Relaxed structures from a DFT study of the aqueous cleavage of the Si-F bond of Si(OSiH3)2(OH)-F (a cluster model of fluorinated SiO2) by acid hydrolysis with H3O⁺; 3 further explicit waters

They can include metastable forms and fragments. Learned potentials proposed many of the starting structures.

The reactants' complex (1 F, 16 H, 7 O and 3 Si atoms, charge +1, singlet), relaxed in B3LYP-D4 in a continuum of water:
27
pbc="F F F"
O 0.043 0.041 -1.94
Si -0.342 1.413 -1.163
O -1.799 1.356 -0.497
Si -2.962 0.971 0.608
O 0.809 1.829 -0.122
Si 1.325 2.348 1.357
F -0.372 2.56 -2.287
O -0.282 -1.228 1.205
O 2.193 -1.525 0.896
O 2.597 -0.852 -1.482
O -1.319 -2.122 -1.172
H -0.484 -0.782 -1.742
H -4.109 1.877 0.378
H -2.435 1.158 1.978
H -3.38 -0.434 0.405
H 2.292 1.361 1.888
H 0.167 2.469 2.272
H 1.985 3.663 1.191
H 1.161 -1.403 1.06
H -0.724 -1.667 0.439
H -0.631 -1.662 1.999
H 2.666 -0.905 1.48
H 2.399 -1.252 -0.104
H 1.708 -0.538 -1.779
H 2.818 -1.606 -2.051
H -1.043 -2.981 -1.531
H -2.283 -2.089 -1.284

The products' complex (1 F, 16 H, 7 O and 3 Si atoms, charge +1, singlet), relaxed in B3LYP-D4 in a continuum of water:
27
pbc="F F F"
O 0.335 0.92 -0.469
Si -0.282 0.274 0.897
O -1.886 0.314 0.78
Si -3.342 -0.169 0.174
O 0.191 1.053 2.225
Si -0.113 2.007 3.538
F 0.483 -2.087 -2.985
O 1.976 -1.996 -0.925
O -0.572 0.033 -2.878
O 0.297 -1.273 0.94
O 2.968 0.403 -1.056
H 1.308 0.863 -0.637
H -4.384 0.714 0.741
H -3.322 -0.053 -1.305
H -3.594 -1.576 0.563
H 0.56 3.311 3.341
H 0.429 1.331 4.738
H -1.575 2.205 3.681
H -0.023 -1.141 -2.95
H 1.327 -1.826 -0.166
H -1.541 -0.042 -2.859
H 3.291 0.716 -1.918
H -0.309 0.43 -2.007
H 0.217 -1.81 1.744
H 3.667 0.62 -0.417
H 2.484 -1.12 -1.028
H 1.414 -2.099 -1.762

An intermediate (1 F, 16 H, 7 O and 3 Si atoms, charge +1, singlet), relaxed in B3LYP-D4 in a continuum of water:
27
pbc="F F F"
O -0.04 -1.361 -0.958
Si -0.922 -0.706 0.311
O -0.306 0.608 1.075
Si 0.728 0.917 2.322
O -2.488 -1.152 0.493
Si -3.34 -2.257 1.376
F -0.321 -1.825 1.43
O 1.681 0.187 -2.143
O -1.589 0.58 -0.982
O 3.725 0.189 -0.616
O 0.226 2.35 -1.878
H 0.423 -2.183 -0.73
H 0.903 2.386 2.386
H 2.042 0.273 2.073
H 0.172 0.424 3.604
H -3.168 -2.007 2.827
H -4.765 -2.095 1.01
H -2.899 -3.635 1.054
H 1.021 -0.465 -1.727
H 2.51 0.217 -1.528
H 3.452 0.11 0.314
H -2.075 0.221 -1.743
H -0.954 1.267 -1.328
H 0.002 2.864 -2.671
H 0.516 2.997 -1.213
H 4.241 1.011 -0.658
H 1.225 1.086 -2.099
